Relaxed surfaces of Al5LiSb5I (Pmn21)

Miller indices refer to the conventional cell with roughly a = 4.4 Å, b = 52.7 Å, c = 6.2 Å. A slab's termination, or an adsorbate's site, needn't be the most stable one. Unless it was free, the lattice is the bulk crystal's, which may come from another functional.

A (132) slab (100 Al, 20 I, 20 Li and 100 Sb atoms), relaxed in r2SCAN+rVV10 with the first 89 atoms held:
240
Lattice="10.6816 0 0 -0.0093 53.3316 0 0 0 26.7184" pbc="T T F"
Al 0.104 5.894 11.157
Sb 8.117 5.894 11.16
Sb 4.55 41.652 11.189
Al 7.219 41.652 11.186
I 0.744 28.125 11.443
Sb 4.553 16.836 11.452
Al 7.223 16.831 11.45
Li 3.452 28.251 11.514
Al 0.116 34.985 11.528
Sb 8.126 35.021 11.532
Sb 0.988 52.59 11.482
Al 3.656 52.591 11.48
Al 0.104 10.198 11.773
Sb 8.117 10.198 11.776
Sb 4.55 45.956 11.805
Al 7.219 45.956 11.802
Al 7.102 20.942 11.866
Sb 4.488 21.253 11.991
Sb 0.997 3.563 12.098
Al 3.666 3.564 12.096
Al 0.101 39.32 12.127
Sb 8.113 39.321 12.129
Sb 0.926 32.597 12.342
Al 3.54 32.929 12.31
Al 0.105 14.503 12.391
Sb 8.118 14.501 12.393
Li 7.014 25.656 12.415
I 4.306 25.797 12.382
Sb 4.55 50.26 12.421
Al 7.219 50.26 12.418
Sb 0.997 7.867 12.715
Al 3.666 7.868 12.712
Al 0.099 43.626 12.741
Sb 8.112 43.625 12.744
Sb 4.559 1.233 13.037
Al 7.228 1.233 13.034
Al 0.121 18.831 13.033
Sb 8.131 18.796 13.026
I 4.356 30.341 13.103
Sb 0.991 36.988 13.064
Al 3.661 36.993 13.064
Li 7.105 30.29 13.208
Sb 0.997 12.171 13.331
Al 3.666 12.172 13.328
I 7.918 23.204 13.354
Al 0.099 47.93 13.357
Sb 8.112 47.929 13.36
Li 10.667 23.224 13.469
Sb 4.559 5.537 13.653
Al 7.228 5.537 13.65
Sb 0.993 41.295 13.683
Al 3.661 41.295 13.68
Sb 0.996 16.479 13.945
Al 3.666 16.474 13.944
I 7.868 27.768 13.936
Li 10.576 27.894 14.008
Al 7.24 34.628 14.022
Sb 4.569 34.665 14.025
Al 0.099 52.234 13.973
Sb 8.112 52.233 13.976
Sb 4.56 9.841 14.27
Al 7.228 9.841 14.267
Sb 0.993 45.599 14.298
Al 3.661 45.599 14.296
Al 3.545 20.586 14.359
Sb 0.931 20.896 14.484
Al 0.108 3.207 14.589
Sb 8.121 3.206 14.592
Sb 4.556 38.965 14.623
Al 7.225 38.963 14.62
Sb 8.05 32.24 14.836
Al 10.664 32.573 14.803
Sb 4.561 14.144 14.887
Al 7.229 14.146 14.885
Li 3.457 25.299 14.908
I 0.749 25.44 14.875
Sb 0.993 49.903 14.914
Al 3.661 49.903 14.912
Al 0.108 7.511 15.205
Sb 8.122 7.51 15.208
Sb 4.555 43.268 15.237
Al 7.223 43.269 15.235
Sb 1.002 0.876 15.53
Al 3.67 0.876 15.528
Sb 4.573 18.439 15.52
Al 7.245 18.475 15.526
I 0.799 29.984 15.597
Al 0.104 36.636 15.557
Sb 8.116 36.631 15.557
Sb 7.644 33.45 7.122
Sb 4.512 40.847 7.095
I 0.583 26.757 7.191
Sb 4.541 15.949 7.376
Sb 0.926 51.726 7.456
Sb 7.866 8.684 7.553
Sb 4.38 43.736 7.564
Sb 4.509 18.841 7.722
Li 3.082 26.326 7.71
Sb 7.754 37.56 7.832
Sb 0.867 1.306 7.867
I 0.622 31.182 7.914
Al 6.877 40.059 7.94
Al 9.981 33.524 7.986
Sb 7.8 12.574 8.101
Al 6.918 15.092 8.133
I 4.181 23.929 8.152
Sb 4.198 48.43 8.178
Al 3.305 50.917 8.187
Al 10.22 8.214 8.342
Li 3.295 31.04 8.335
Sb 0.735 5.872 8.507
Al 6.757 44.346 8.452
Al 10.215 37.771 8.636
Al 0.358 46.565 8.558
Al 3.254 1.887 8.749
Li 6.763 24.085 8.656
Sb 8.235 42.156 8.702
I 4.317 28.579 8.84
Al 7.539 4.218 8.938
Al 10.275 12.782 8.901
Sb 8.235 17.21 8.916
Sb 0.86 35.468 8.921
Al 6.676 48.596 8.973
Sb 4.691 53.001 8.993
Sb 0.891 10.462 9.167
Li 6.995 28.715 9.159
Al 3.195 6.123 9.289
Al 6.663 19.297 9.253
Sb 7.88 21.664 9.334
Sb 8.151 46.412 9.291
Al 0.062 42.097 9.404
Al 3.768 39.825 9.469
Sb 4.673 3.95 9.599
Li 10.586 26.15 9.634
Al 7.124 33.43 9.642
Al 3.429 35.319 9.593
Sb 1.055 39.684 9.603
Al 10.671 17.119 9.681
Al 7.205 52.987 9.705
Al 3.442 10.472 9.84
Al 3.784 14.969 9.757
Sb 4.488 32.967 9.821
Sb 1.079 14.761 9.856
I 7.849 26.241 9.852
Sb 8.189 50.578 9.891
Al 0.246 50.652 9.858
Al 7.402 8.225 10.076
Al 10.234 21.131 10.132
Sb 4.631 8.171 10.194
Al 3.685 43.955 10.2
Sb 1.02 44.309 10.266
Al 4.114 19.178 10.371
Al 0.139 1.555 10.487
Al 7.264 37.359 10.495
Sb 4.562 37.477 10.536
Sb 8.154 1.892 10.557
Sb 1.251 19.21 10.581
Li 0.017 30.639 10.629
I 0.715 23.501 10.744
I 7.919 30.772 10.661
Al 7.294 12.511 10.769
Sb 4.599 12.616 10.8
Li 3.606 23.572 10.794
Sb 0.914 48.239 10.804
Al 3.586 48.289 10.833
Li 3.614 29.938 15.599
Sb 8.139 11.78 15.892
Al 0.184 11.92 15.859
I 4.423 22.8 15.889
Sb 4.612 47.526 15.937
Al 7.385 47.716 15.88
Li 7.238 23.074 16.079
Sb 8.284 40.947 16.086
Sb 1.029 5.129 16.233
Al 3.794 5.288 16.156
Sb 8.296 16.139 16.348
Al 0.389 40.866 16.305
I 4.363 27.426 16.423
Sb 4.728 51.886 16.379
Sb 1.002 34.283 16.532
Sb 1.106 9.511 16.647
Al 0.406 16.083 16.586
Li 7.087 27.423 16.592
Al 3.778 34.18 16.644
Sb 8.295 45.278 16.637
Al 7.512 51.847 16.603
Sb 8.253 20.592 16.781
Sb 4.729 2.874 16.945
Al 3.855 9.426 16.896
Al 0.354 45.208 16.921
Al 0.231 20.143 16.95
Al 9.143 33.877 16.974
Al 3.497 38.516 17.086
Al 7.475 2.806 17.202
Sb 0.844 38.475 17.337
Al 3.549 13.679 17.359
Al 6.741 32.03 17.363
Al 0 49.525 17.409
Sb 4.191 31.733 17.499
Al 9.402 9.232 17.591
Li 0.113 25.118 17.638
I 8.044 25.13 17.627
Al 7.036 7.093 17.719
Sb 0.896 13.712 17.651
Al 6.698 35.677 17.662
Al 6.272 40.629 17.653
Al 3.533 42.851 17.721
Sb 8.02 49.49 17.711
Al 6.055 45.575 17.855
Al 10.668 0.485 18.024
Sb 4.396 7.07 17.976
Al 6.77 10.865 18.028
Al 6.309 15.815 17.957
Li 10.363 29.267 18.023
Sb 0.897 42.843 18.003
Al 2.723 51.613 17.959
Al 2.476 3.19 18.136
Al 3.671 18.024 18.078
Al 3.179 46.653 18.074
I 7.737 29.599 18.24
Sb 8.032 0.468 18.316
Sb 0.995 18.03 18.305
Li 3.536 21.709 18.346
Sb 4.273 36.251 18.295
Al 10.292 4.268 18.377
I 0.897 22.389 18.431
Li 3.311 29.072 18.432
Sb 4.323 11.435 18.594
Al 6.534 20.003 18.575
Sb 0.752 47.253 18.633
Sb 7.854 4.845 18.92
Sb 4.16 40.465 18.957
I 1.172 27.41 19.096
Sb 7.792 33.767 19.132
Sb 4.196 15.571 19.232
Sb 0.64 51.46 19.3
Sb 4.338 44.79 19.544
Sb 7.837 8.993 19.56
Sb 0.781 2.424 19.856
Sb 4.553 19.722 20.002

A (132) slab (100 Al, 20 I, 20 Li and 100 Sb atoms), relaxed in r2SCAN+rVV10 with the first 88 atoms held:
240
Lattice="10.6816 0 0 -0.0093 53.3316 0 0 0 26.6419" pbc="T T F"
Sb 4.55 6.607 11.191
Al 7.219 6.608 11.188
Sb 0.984 42.366 11.22
Al 3.652 42.365 11.217
Sb 0.987 17.549 11.483
Al 3.657 17.544 11.482
I 7.859 28.839 11.474
Li 10.567 28.965 11.545
Al 0.09 53.305 11.511
Sb 8.103 53.304 11.513
Sb 4.559 35.735 11.563
Al 7.231 35.699 11.559
Sb 4.55 10.912 11.807
Al 7.219 10.912 11.805
Sb 0.983 46.67 11.836
Al 3.652 46.669 11.833
Al 3.536 21.656 11.897
Sb 0.921 21.966 12.022
Al 0.099 4.277 12.127
Sb 8.112 4.277 12.129
Sb 4.547 40.035 12.16
Al 7.215 40.034 12.158
Al 10.655 33.643 12.341
Sb 4.551 15.215 12.425
Al 7.22 15.217 12.422
Li 3.447 26.37 12.446
I 0.739 26.511 12.413
Sb 8.041 33.31 12.373
Al 3.652 50.974 12.449
Sb 0.983 50.974 12.452
Al 0.099 8.582 12.743
Sb 8.112 8.581 12.746
Sb 4.546 44.338 12.775
Al 7.214 44.339 12.772
Sb 0.993 1.946 13.068
Al 3.661 1.946 13.065
Sb 4.564 19.509 13.057
Al 7.235 19.545 13.064
I 0.789 31.055 13.134
Al 0.095 37.707 13.095
Sb 8.106 37.701 13.095
Li 3.538 31.004 13.239
Al 0.099 12.886 13.359
Sb 8.112 12.885 13.362
I 4.351 23.918 13.385
Sb 4.545 48.643 13.391
Al 7.214 48.643 13.388
Li 7.101 23.938 13.5
Sb 0.993 6.251 13.684
Al 3.661 6.251 13.681
Al 0.094 42.008 13.711
Sb 8.108 42.009 13.714
Al 0.099 17.187 13.975
Sb 8.111 17.193 13.976
I 4.302 28.482 13.967
Li 7.009 28.608 14.039
Sb 4.545 52.947 14.007
Al 7.214 52.948 14.004
Al 3.673 35.342 14.053
Sb 1.002 35.378 14.057
Sb 0.993 10.555 14.301
Al 3.661 10.555 14.298
Al 0.094 46.312 14.327
Sb 8.108 46.313 14.33
Al 10.66 21.299 14.391
Sb 8.046 21.61 14.515
Sb 4.555 3.92 14.623
Al 7.223 3.92 14.62
Sb 0.989 39.678 14.654
Al 3.658 39.677 14.651
Al 7.098 33.286 14.834
Sb 0.994 14.858 14.918
Al 3.663 14.86 14.916
Li 10.572 26.013 14.94
I 7.864 26.154 14.906
Sb 4.483 32.954 14.867
Al 0.094 50.617 14.943
Sb 8.107 50.617 14.945
Sb 4.555 8.224 15.239
Al 7.223 8.225 15.236
Sb 0.988 43.981 15.268
Al 3.657 43.982 15.266
Al 0.104 1.59 15.559
Sb 8.117 1.589 15.561
Sb 1.007 19.153 15.551
Al 3.678 19.188 15.557
Sb 4.549 37.344 15.588
Al 7.219 37.35 15.589
Sb 4.523 5.795 7.12
Sb 0.917 41.537 7.121
I 7.683 27.426 7.211
Sb 4.053 34.127 7.16
Sb 7.838 51.938 7.246
Sb 0.915 16.603 7.458
Sb 4.384 8.688 7.567
Sb 0.797 44.433 7.559
Li 10.183 27.028 7.748
Sb 7.761 2.436 7.841
Sb 0.902 19.509 7.759
Al 6.897 4.966 7.92
I 7.724 31.871 7.944
Sb 4.174 38.234 7.861
Al 6.393 34.217 8.016
Al 3.264 40.718 7.996
Al 10.146 51.374 8.078
Sb 4.2 13.291 8.181
Al 3.29 15.762 8.173
I 0.573 24.613 8.196
Sb 0.677 49.028 8.19
Li 10.399 31.761 8.355
Al 6.764 9.275 8.454
Al 3.159 45.011 8.48
Al 10.251 2.592 8.618
Al 0.371 11.487 8.558
Sb 8.234 7.081 8.696
Li 3.146 24.771 8.72
Al 6.63 38.431 8.68
Sb 4.632 42.83 8.725
Sb 0.86 0.265 8.895
Sb 4.665 17.863 8.942
I 0.731 29.283 8.864
Sb 7.969 36.147 8.931
Al 6.675 13.495 8.98
Al 3.099 49.346 9.028
Al 3.09 19.959 9.184
Li 3.409 29.434 9.199
Sb 4.515 47.126 9.217
Sb 8.17 11.336 9.293
Sb 4.277 22.324 9.337
Al 0.063 7.004 9.393
Al 7.123 42.723 9.431
Al 3.749 4.765 9.485
Al 0.198 40.527 9.51
Al 3.403 0.295 9.578
Sb 1.039 4.579 9.583
Sb 8.162 40.345 9.631
Al 7.106 17.815 9.719
Li 6.996 26.885 9.662
Al 3.536 34.144 9.68
Al 7.361 51.408 9.737
Sb 8.201 15.477 9.892
Al 0.256 15.584 9.88
I 4.259 26.936 9.875
Sb 0.92 33.658 9.858
Al 10.454 35.986 9.869
Sb 4.596 51.329 9.936
Al 3.688 8.908 10.2
Al 6.613 21.837 10.224
Al 0.198 44.67 10.213
Sb 8.209 44.878 10.247
Sb 1.02 9.225 10.261
Al 0.487 19.882 10.408
Al 7.278 2.293 10.506
Sb 4.584 2.423 10.536
Al 3.692 38.074 10.527
Sb 8.339 19.929 10.608
Sb 1 38.187 10.578
Li 7.133 31.357 10.661
I 4.359 31.471 10.704
Sb 0.919 13.167 10.808
Al 3.589 13.235 10.843
I 7.78 24.207 10.772
Li 0.004 24.287 10.839
Al 0.081 48.999 10.83
Sb 8.097 49.113 10.9
Al 6.576 46.891 11.065
Li 10.666 30.651 15.612
I 7.842 30.707 15.668
Sb 4.599 12.478 15.948
Al 7.368 12.668 15.876
I 0.855 23.512 15.915
Al 3.755 48.412 15.895
Sb 1.006 48.235 15.955
Sb 8.289 5.906 16.085
Li 3.668 23.786 16.112
Sb 4.722 41.661 16.113
Al 0.397 5.795 16.306
Al 7.509 41.555 16.326
Sb 4.722 16.852 16.386
I 0.777 28.143 16.448
Sb 1.085 52.582 16.424
Sb 8.287 10.238 16.637
Al 7.514 16.816 16.619
Li 3.502 28.141 16.614
Sb 8.115 34.996 16.563
Al 3.852 52.566 16.635
Al 0.213 34.896 16.669
Sb 4.712 45.997 16.67
Sb 4.686 21.305 16.812
Al 0.348 10.126 16.916
Al 7.466 45.891 16.942
Al 7.347 20.864 16.984
Al 5.593 34.537 17.016
Al 3.524 3.478 17.098
Al 10.611 39.237 17.117
Sb 0.868 3.411 17.345
Al 9.381 52.123 17.301
Al 10.671 14.42 17.396
Al 3.143 32.737 17.377
Sb 7.961 39.175 17.381
Sb 0.594 32.439 17.514
Al 7 50.187 17.47
Al 2.679 41.36 17.642
Al 6.805 0.663 17.718
Al 6.283 5.589 17.66
Al 3.536 7.805 17.725
Sb 8.01 14.444 17.697
I 4.468 25.846 17.651
Li 7.219 25.848 17.667
Al 3.108 36.384 17.659
Sb 4.368 50.199 17.708
Al 6.037 10.507 17.845
Al 10.63 43.548 17.75
Al 2.454 46.233 17.867
Sb 0.901 7.772 18.001
Al 2.711 16.526 17.967
Sb 7.993 43.531 18.03
Al 3.17 11.588 18.082
Al 0.106 18.747 18.114
Li 6.76 29.976 18.105
Al 10.255 47.352 18.078
Sb 4.362 1.245 18.331
Sb 8.111 18.754 18.345
I 4.131 30.309 18.276
Sb 0.698 36.968 18.333
Li 10.647 22.439 18.379
I 8.007 23.113 18.46
Li 10.414 29.79 18.457
Sb 0.735 12.16 18.626
Al 2.97 20.738 18.617
Sb 7.827 47.939 18.662
Sb 4.177 5.432 18.968
Sb 0.601 41.175 18.995
I 8.278 28.118 19.14
Sb 4.197 34.473 19.142
Sb 0.626 16.298 19.287
Sb 7.815 52.116 19.282
Sb 4.339 9.738 19.558
Sb 0.728 45.502 19.568
Sb 0.983 20.453 20.035

A (132) slab (100 Al, 20 I, 20 Li and 100 Sb atoms), relaxed in r2SCAN+rVV10 with the first 88 atoms held:
240
Lattice="10.6816 0 0 -0.0093 53.3316 0 0 0 26.6419" pbc="T T F"
Sb 4.55 6.607 11.191
Al 7.219 6.608 11.188
Sb 0.984 42.366 11.22
Al 3.652 42.365 11.217
Sb 0.987 17.549 11.483
Al 3.657 17.544 11.482
I 7.859 28.839 11.474
Li 10.567 28.965 11.545
Al 0.09 53.305 11.511
Sb 8.103 53.304 11.513
Sb 4.559 35.735 11.563
Al 7.231 35.699 11.559
Sb 4.55 10.912 11.807
Al 7.219 10.912 11.805
Sb 0.983 46.67 11.836
Al 3.652 46.669 11.833
Al 3.536 21.656 11.897
Sb 0.921 21.966 12.022
Al 0.099 4.277 12.127
Sb 8.112 4.277 12.129
Sb 4.547 40.035 12.16
Al 7.215 40.034 12.158
Al 10.655 33.643 12.341
Sb 4.551 15.215 12.425
Al 7.22 15.217 12.422
Li 3.447 26.37 12.446
I 0.739 26.511 12.413
Sb 8.041 33.31 12.373
Al 3.652 50.974 12.449
Sb 0.983 50.974 12.452
Al 0.099 8.582 12.743
Sb 8.112 8.581 12.746
Sb 4.546 44.338 12.775
Al 7.214 44.339 12.772
Sb 0.993 1.946 13.068
Al 3.661 1.946 13.065
Sb 4.564 19.509 13.057
Al 7.235 19.545 13.064
I 0.789 31.055 13.134
Al 0.095 37.707 13.095
Sb 8.106 37.701 13.095
Li 3.538 31.004 13.239
Al 0.099 12.886 13.359
Sb 8.112 12.885 13.362
I 4.351 23.918 13.385
Sb 4.545 48.643 13.391
Al 7.214 48.643 13.388
Li 7.101 23.938 13.5
Sb 0.993 6.251 13.684
Al 3.661 6.251 13.681
Al 0.094 42.008 13.711
Sb 8.108 42.009 13.714
Al 0.099 17.187 13.975
Sb 8.111 17.193 13.976
I 4.302 28.482 13.967
Li 7.009 28.608 14.039
Sb 4.545 52.947 14.007
Al 7.214 52.948 14.004
Al 3.673 35.342 14.053
Sb 1.002 35.378 14.057
Sb 0.993 10.555 14.301
Al 3.661 10.555 14.298
Al 0.094 46.312 14.327
Sb 8.108 46.313 14.33
Al 10.66 21.299 14.391
Sb 8.046 21.61 14.515
Sb 4.555 3.92 14.623
Al 7.223 3.92 14.62
Sb 0.989 39.678 14.654
Al 3.658 39.677 14.651
Al 7.098 33.286 14.834
Sb 0.994 14.858 14.918
Al 3.663 14.86 14.916
Li 10.572 26.013 14.94
I 7.864 26.154 14.906
Sb 4.483 32.954 14.867
Al 0.094 50.617 14.943
Sb 8.107 50.617 14.945
Sb 4.555 8.224 15.239
Al 7.223 8.225 15.236
Sb 0.988 43.981 15.268
Al 3.657 43.982 15.266
Al 0.104 1.59 15.559
Sb 8.117 1.589 15.561
Sb 1.007 19.153 15.551
Al 3.678 19.188 15.557
Sb 4.549 37.344 15.588
Al 7.219 37.35 15.589
Sb 4.521 5.789 7.118
Sb 0.927 41.539 7.119
I 7.696 27.46 7.221
Sb 4.079 34.154 7.152
Sb 7.833 51.903 7.244
Sb 0.914 16.604 7.456
Sb 4.388 8.683 7.565
Sb 0.798 44.434 7.559
Li 10.194 27.031 7.744
Sb 7.767 2.445 7.839
Sb 0.919 19.507 7.757
Al 6.898 4.97 7.915
I 7.738 31.873 7.943
Sb 4.178 38.249 7.861
Al 6.414 34.214 8.024
Al 3.291 40.744 7.962
Al 10.149 51.375 8.081
Sb 4.2 13.284 8.181
Al 3.29 15.757 8.167
I 0.598 24.627 8.186
Sb 0.682 49.029 8.191
Li 10.413 31.751 8.365
Al 6.766 9.273 8.453
Al 3.158 45.028 8.476
Al 10.254 2.6 8.62
Al 0.373 11.489 8.558
Sb 8.237 7.079 8.697
Li 3.179 24.759 8.699
Al 6.634 38.448 8.685
Sb 4.636 42.849 8.727
Sb 0.856 0.269 8.894
Sb 4.664 17.857 8.939
I 0.748 29.284 8.869
Sb 7.977 36.157 8.949
Al 6.675 13.49 8.977
Al 3.102 49.355 9.033
Al 3.091 19.948 9.234
Li 3.426 29.41 9.199
Sb 4.519 47.133 9.214
Sb 8.171 11.333 9.293
Al 0.066 7.005 9.393
Sb 4.293 22.323 9.351
Al 7.128 42.741 9.43
Al 3.752 4.764 9.486
Al 0.194 40.538 9.504
Al 3.395 0.296 9.587
Sb 1.043 4.582 9.584
Al 10.542 36.027 9.64
Sb 8.164 40.361 9.629
Al 7.102 17.803 9.723
Li 7.012 26.866 9.665
Al 3.558 34.141 9.672
Al 7.357 51.407 9.741
Sb 8.204 15.468 9.895
Al 0.259 15.584 9.878
I 4.276 26.927 9.876
Sb 0.923 33.676 9.852
Sb 4.597 51.335 9.939
Al 3.691 8.908 10.198
Al 6.655 21.835 10.161
Al 0.203 44.672 10.211
Sb 1.022 9.225 10.261
Sb 8.216 44.886 10.251
Al 0.512 19.884 10.404
Al 7.28 2.294 10.504
Sb 4.584 2.421 10.538
Al 3.696 38.072 10.528
Sb 8.346 19.915 10.605
Sb 0.994 38.19 10.568
Li 7.132 31.353 10.663
I 4.352 31.475 10.691
Sb 0.92 13.168 10.808
Al 3.59 13.235 10.842
I 7.808 24.207 10.768
Li 0.028 24.284 10.829
Al 0.082 49.001 10.829
Sb 8.098 49.11 10.903
Al 6.574 46.894 11.057
Li 10.666 30.653 15.618
I 7.841 30.713 15.662
Sb 4.597 12.476 15.95
Al 7.368 12.664 15.875
I 0.857 23.518 15.916
Al 3.761 48.404 15.897
Sb 1.006 48.231 15.959
Sb 8.289 5.905 16.085
Li 3.669 23.787 16.112
Sb 4.722 41.66 16.114
Al 0.397 5.798 16.305
Al 7.508 41.56 16.328
Sb 4.721 16.852 16.386
I 0.783 28.15 16.44
Sb 1.088 52.581 16.422
Sb 8.286 10.235 16.64
Al 7.512 16.815 16.619
Li 3.507 28.143 16.619
Sb 8.111 34.996 16.564
Al 3.853 52.564 16.634
Al 0.206 34.895 16.673
Sb 4.712 45.989 16.677
Sb 4.687 21.306 16.812
Al 0.348 10.125 16.914
Al 7.462 45.895 16.941
Al 7.347 20.862 16.984
Al 5.571 34.583 17.003
Al 3.523 3.48 17.097
Al 10.609 39.233 17.118
Sb 0.867 3.413 17.343
Al 9.38 52.143 17.296
Al 10.671 14.417 17.394
Al 3.156 32.742 17.387
Sb 7.958 39.177 17.377
Sb 0.606 32.442 17.512
Al 6.996 50.192 17.467
Al 6.795 0.663 17.713
Al 6.282 5.59 17.659
Al 3.535 7.807 17.726
Sb 8.01 14.442 17.695
Li 7.222 25.839 17.67
I 4.472 25.851 17.652
Al 3.124 36.399 17.687
Al 2.699 41.352 17.668
Sb 4.363 50.194 17.711
Al 6.033 10.513 17.84
Al 10.635 43.559 17.752
Al 2.449 46.272 17.861
Sb 0.899 7.773 18.002
Al 2.715 16.529 17.973
Sb 7.997 43.535 18.028
Al 3.169 11.584 18.086
Al 0.104 18.745 18.113
Li 6.766 29.983 18.108
Al 10.247 47.348 18.08
Sb 4.355 1.246 18.331
Sb 8.109 18.753 18.345
I 4.137 30.311 18.282
Sb 0.699 36.964 18.326
Li 10.648 22.434 18.374
I 8.009 23.113 18.46
Li 10.433 29.788 18.464
Sb 0.733 12.158 18.627
Al 2.976 20.739 18.62
Sb 7.819 47.942 18.659
Sb 4.175 5.433 18.967
Sb 0.598 41.177 18.987
I 8.288 28.125 19.133
Sb 4.208 34.479 19.155
Sb 0.625 16.296 19.285
Sb 7.813 52.119 19.276
Sb 4.343 9.737 19.559
Sb 0.737 45.506 19.567
Sb 0.985 20.452 20.033

A (041) slab (80 Al, 16 I, 16 Li and 80 Sb atoms), relaxed in r2SCAN+rVV10 with the first 70 atoms held:
192
Lattice="8.7177 0 0 0 58.2816 0 0 0 25.4624" pbc="T T F"
Li 0 24.943 10.75
Li 4.359 24.943 10.75
Al 2.179 17.192 11.136
Al 6.538 17.192 11.136
Al 2.179 32.456 11.074
Al 6.538 32.456 11.074
Al 0 39.685 11.069
Al 4.359 39.685 11.069
Al 2.179 46.901 11.101
Al 6.538 46.901 11.101
Al 0 54.116 11.134
Al 4.359 54.116 11.134
Al 2.179 3.05 11.166
Al 6.538 3.05 11.166
Al 0 10.267 11.201
Al 4.359 10.267 11.201
I 0 27.684 11.195
I 4.359 27.684 11.195
I 2.179 20.009 11.377
I 6.538 20.009 11.377
Sb 2.179 35.091 11.515
Sb 6.538 35.091 11.515
Sb 0 42.31 11.549
Sb 4.359 42.31 11.549
Sb 2.179 5.675 11.647
Sb 6.538 5.675 11.647
Sb 2.179 49.525 11.581
Sb 6.538 49.525 11.581
Sb 0 56.74 11.614
Sb 4.359 56.74 11.614
Sb 0 12.891 11.676
Sb 4.359 12.891 11.676
Li 2.179 28.363 12.731
Li 6.538 28.363 12.731
Li 0 20.753 12.883
Li 4.359 20.753 12.883
Al 0 35.749 12.91
Al 4.359 35.749 12.91
Al 2.179 42.962 12.943
Al 6.538 42.962 12.943
Al 0 6.327 13.042
Al 4.359 6.327 13.042
Al 0 50.177 12.976
Al 4.359 50.177 12.976
Al 2.179 57.393 13.008
Al 6.538 57.393 13.008
Al 2.179 13.54 13.075
Al 6.538 13.54 13.075
I 0 23.48 13.066
I 4.359 23.48 13.066
Sb 2.179 31.013 13.297
Sb 6.538 31.013 13.297
Sb 0 38.373 13.392
Sb 4.359 38.373 13.392
Sb 2.179 45.587 13.423
Sb 6.538 45.587 13.423
Sb 2.179 1.736 13.488
Sb 6.538 1.736 13.488
Sb 0 8.951 13.521
Sb 4.359 8.951 13.521
Sb 0 52.802 13.456
Sb 4.359 52.802 13.456
Sb 2.179 16.17 13.579
Sb 6.538 16.17 13.579
Al 0 31.92 14.469
Al 4.359 31.92 14.469
Li 2.179 24.039 14.579
Li 6.538 24.039 14.579
Al 2.179 39.023 14.788
Al 6.538 39.023 14.788
Sb 6.551 28.648 7.196
Sb 2.244 28.545 7.332
I 4.327 20.498 7.532
Sb 0.064 36.066 7.526
Sb 4.337 36.149 7.542
I 8.702 20.522 7.577
Sb 2.225 43.241 7.563
Sb 6.505 43.267 7.602
Sb 4.4 50.464 7.636
Sb 8.681 50.457 7.599
Sb 6.494 57.663 7.63
Sb 0.037 6.61 7.665
Sb 4.317 6.617 7.704
Sb 2.229 13.796 7.726
Sb 6.502 13.812 7.736
Sb 2.211 57.691 7.67
Li 6.502 22.077 8.059
Li 4.539 26.76 8.12
Al 4.402 29.725 8.14
Li 2.199 18.48 8.233
Al 5.259 33.839 8.178
Al 7.847 33.756 8.174
Al 1.302 40.911 8.156
Al 7.433 40.931 8.155
Al 0.896 48.132 8.191
Al 3.484 48.129 8.213
Al 7.416 55.338 8.239
Al 1.287 55.356 8.233
Al 5.233 4.281 8.279
Al 7.822 4.285 8.256
Al 1.299 11.47 8.289
Al 7.436 11.483 8.274
Li 6.507 18.794 8.463
Al 0.013 29.333 8.469
Li 2.176 21.724 8.775
Al 6.578 36.411 9.033
I 6.483 24.523 9.127
Al 2.184 36.345 9.089
Al 4.345 43.535 9.13
Al 0.025 43.592 9.078
Al 2.166 50.808 9.111
Al 8.692 58.024 9.145
Al 2.16 6.899 9.233
Al 6.552 6.962 9.178
Al 0.011 14.197 9.219
I 2.201 24.345 9.244
Al 6.557 50.746 9.165
Al 4.374 57.965 9.196
Al 4.359 14.15 9.278
Sb 0.009 16.845 9.666
Sb 4.352 16.821 9.67
Sb 0.022 31.773 9.683
Sb 4.339 31.884 9.692
Sb 2.198 38.982 9.727
Sb 6.52 39.007 9.728
Sb 4.339 2.328 9.823
Sb 0.019 2.354 9.826
Sb 4.379 46.178 9.76
Sb 8.698 46.202 9.762
Sb 2.201 53.418 9.791
Sb 6.519 53.392 9.794
Sb 2.199 9.541 9.866
Sb 6.517 9.568 9.861
Al 4.315 2.144 14.95
Al 4.402 46.014 14.88
Al 8.664 46.176 14.902
Al 2.222 53.215 14.917
Al 6.487 53.371 14.935
Al 0.052 2.302 14.97
Al 6.495 9.351 14.983
Al 2.23 9.507 15.002
Al 4.405 16.666 15.05
Al 8.671 16.668 15.05
I 2.173 26.835 15.149
I 6.543 26.85 15.169
Sb 4.364 48.666 15.237
Sb 4.354 4.801 15.302
Sb 6.54 12.009 15.335
Sb 0.002 19.357 15.312
Sb 4.356 19.355 15.312
Sb 4.333 34.401 15.279
Sb 6.557 41.598 15.26
Sb 2.17 55.871 15.269
Sb 0.004 34.545 15.362
Sb 2.173 41.753 15.371
Sb 0.005 48.913 15.39
Sb 6.533 56.114 15.423
Sb 8.714 5.045 15.455
Sb 2.181 12.254 15.489
Li 0.012 28.394 15.559
Li 4.346 28.37 15.579
Al 2.253 35.895 15.824
Al 2.179 20.364 16.216
Al 6.537 20.36 16.223
Al 6.433 35.645 16.207
Al 4.459 42.84 16.2
Al 8.629 42.894 16.179
Al 2.315 49.973 16.198
Al 6.413 49.989 16.187
Al 0.122 57.2 16.209
Al 4.222 57.17 16.239
Al 2.304 6.124 16.252
Al 6.404 6.107 16.263
Al 4.49 13.308 16.304
Al 8.59 13.314 16.291
Li 2.186 32.367 16.467
I 4.362 30.717 16.973
I 8.712 30.737 16.972
I 2.178 22.764 17.086
I 6.538 22.763 17.086
Sb 2.899 37.983 17.238
Sb 5.835 37.96 17.234
Sb 8.002 45.132 17.349
Sb 5.829 52.252 17.342
Sb 0.707 1.178 17.374
Sb 3.64 1.151 17.394
Sb 2.889 8.39 17.407
Sb 5.822 8.364 17.43
Sb 5.068 45.089 17.36
Sb 2.897 52.228 17.366
Sb 5.073 15.579 17.45
Sb 8.008 15.579 17.45
